Relaxed crystal structures

HgMn3Te4 (P-4m2), relaxed in r2SCAN+rVV10:
{"group": "P-4m2", "cell": {"a": 4.483, "c": 12.628}, "sites": [["Hg", "1a", 0, 0, 0], ["Mn", "2f", 0.5, 0.5, 0.2555], ["Mn", "1d", 0, 0, 0.5], ["Te", "2g", 0, 0.5, 0.1352], ["Te", "2g", 0, 0.5, 0.6225]]}

MnTe (P4/nmm), relaxed in r2SCAN+rVV10:
{"group": "P4/nmm", "origin": 1, "cell": {"a": 4.35, "c": 6.082}, "sites": [["Mn", "2a", 0, 0, 0], ["Te", "2c", 0, 0.5, 0.2686]]}

HgMnTe (P4/nmm), relaxed in r2SCAN+rVV10:
{"group": "P4/nmm", "origin": 1, "cell": {"a": 4.276, "c": 9.591}, "sites": [["Mn", "2a", 0, 0, 0], ["Te", "2c", 0, 0.5, 0.1739], ["Hg", "2c", 0, 0.5, 0.565]]}

HgMn4Te4 (P4/nmm), relaxed in r2SCAN+rVV10:
{"group": "P4/nmm", "origin": 1, "cell": {"a": 4.329, "c": 27.833}, "sites": [["Mn", "4f", 0, 0, 0.1098], ["Mn", "4f", 0, 0, 0.3294], ["Te", "2c", 0, 0.5, 0.1688], ["Te", "2c", 0, 0.5, 0.3885], ["Te", "2c", 0, 0.5, 0.9492], ["Te", "2c", 0, 0.5, 0.7296], ["Hg", "2c", 0, 0.5, 0.5222]]}

HgMnTe (P4/nmm), relaxed in HSE06:
{"group": "P4/nmm", "origin": 1, "cell": {"a": 4.483, "c": 10.376}, "sites": [["Mn", "2a", 0, 0, 0], ["Te", "2c", 0, 0.5, 0.1567], ["Hg", "2c", 0, 0.5, 0.5658]]}

MgMn4Te5 (I4/mmm), relaxed in r2SCAN+rVV10:
{"group": "I4/mmm", "cell": {"a": 4.223, "c": 31.673}, "sites": [["Mg", "2a", 0, 0, 0], ["Te", "2b", 0, 0, 0.5], ["Te", "4e", 0, 0, 0.0983], ["Te", "4e", 0, 0, 0.2955], ["Mn", "8g", 0, 0.5, 0.1512]]}

MgTe (Fm-3m), relaxed in r2SCAN+rVV10:
{"group": "Fm-3m", "cell": {"a": 5.926}, "sites": [["Mg", "4a", 0, 0, 0], ["Te", "4b", 0.5, 0.5, 0.5]]}

MgMn3Te4 (P4/nmm), relaxed in r2SCAN+rVV10:
{"group": "P4/nmm", "origin": 1, "cell": {"a": 4.275, "c": 73.606}, "sites": [["Mn", "2a", 0, 0, 0], ["Mn", "4f", 0, 0, 0.0841], ["Mn", "4f", 0, 0, 0.1683], ["Mn", "4f", 0, 0, 0.2524], ["Mn", "4f", 0, 0, 0.3364], ["Te", "2c", 0, 0.5, 0.0226], ["Te", "2c", 0, 0.5, 0.1068], ["Te", "2c", 0, 0.5, 0.1909], ["Te", "2c", 0, 0.5, 0.275], ["Te", "2c", 0, 0.5, 0.3589], ["Te", "2c", 0, 0.5, 0.9385], ["Te", "2c", 0, 0.5, 0.8544], ["Te", "2c", 0, 0.5, 0.7703], ["Te", "2c", 0, 0.5, 0.6862], ["Mg", "2c", 0, 0.5, 0.4025], ["Te", "2c", 0, 0.5, 0.4409], ["Mg", "2c", 0, 0.5, 0.4808], ["Te", "2c", 0, 0.5, 0.5203], ["Mg", "2c", 0, 0.5, 0.561], ["Te", "2c", 0, 0.5, 0.6007]]}

MgMn2Te3 (P4/nmm), relaxed in r2SCAN+rVV10:
{"group": "P4/nmm", "origin": 1, "cell": {"a": 4.256, "c": 55.232}, "sites": [["Mn", "4f", 0, 0, 0.0563], ["Mn", "4f", 0, 0, 0.1688], ["Mn", "4f", 0, 0, 0.2814], ["Te", "2c", 0, 0.5, 0.0866], ["Te", "2c", 0, 0.5, 0.1991], ["Te", "2c", 0, 0.5, 0.3115], ["Te", "2c", 0, 0.5, 0.974], ["Te", "2c", 0, 0.5, 0.8615], ["Te", "2c", 0, 0.5, 0.7489], ["Mg", "2c", 0, 0.5, 0.3699], ["Te", "2c", 0, 0.5, 0.421], ["Mg", "2c", 0, 0.5, 0.4744], ["Te", "2c", 0, 0.5, 0.5271], ["Mg", "2c", 0, 0.5, 0.5816], ["Te", "2c", 0, 0.5, 0.6346]]}

CoTe (P4/nmm), relaxed in r2SCAN+rVV10:
{"group": "P4/nmm", "origin": 1, "cell": {"a": 3.808, "c": 6.062}, "sites": [["Co", "2a", 0, 0, 0], ["Te", "2c", 0, 0.5, 0.2713]]}

MgMn2Te3 (P63/mcm), relaxed in r2SCAN+rVV10:
{"group": "P6_3/mcm", "cell": {"a": 7.171, "c": 6.684}, "sites": [["Mg", "2b", 0, 0, 0], ["Mn", "4d", "1/3", "2/3", 0], ["Te", "6g", 0.3384, 0, 0.25]]}

MgMn2Te3 (Cmc21), relaxed in r2SCAN+rVV10:
{"group": "Cmc2_1", "cell": {"a": 13.401, "b": 7.751, "c": 7.353}, "sites": [["Mg", "4a", 0, 0.3316, 0], ["Mn", "8b", 0.3321, 0.3339, -0.0004], ["Te", "4a", 0, 0.3273, 0.3796], ["Te", "8b", 0.3301, 0.3365, 0.3708]]}

MgMn2Te3 (I-4m2), relaxed in r2SCAN+rVV10:
{"group": "I-4m2", "cell": {"a": 4.472, "c": 19.027}, "sites": [["Mg", "2a", 0, 0, 0], ["Mn", "4e", 0, 0, 0.3317], ["Te", "4f", 0, 0.5, 0.0867], ["Te", "2d", 0, 0.5, 0.75]]}
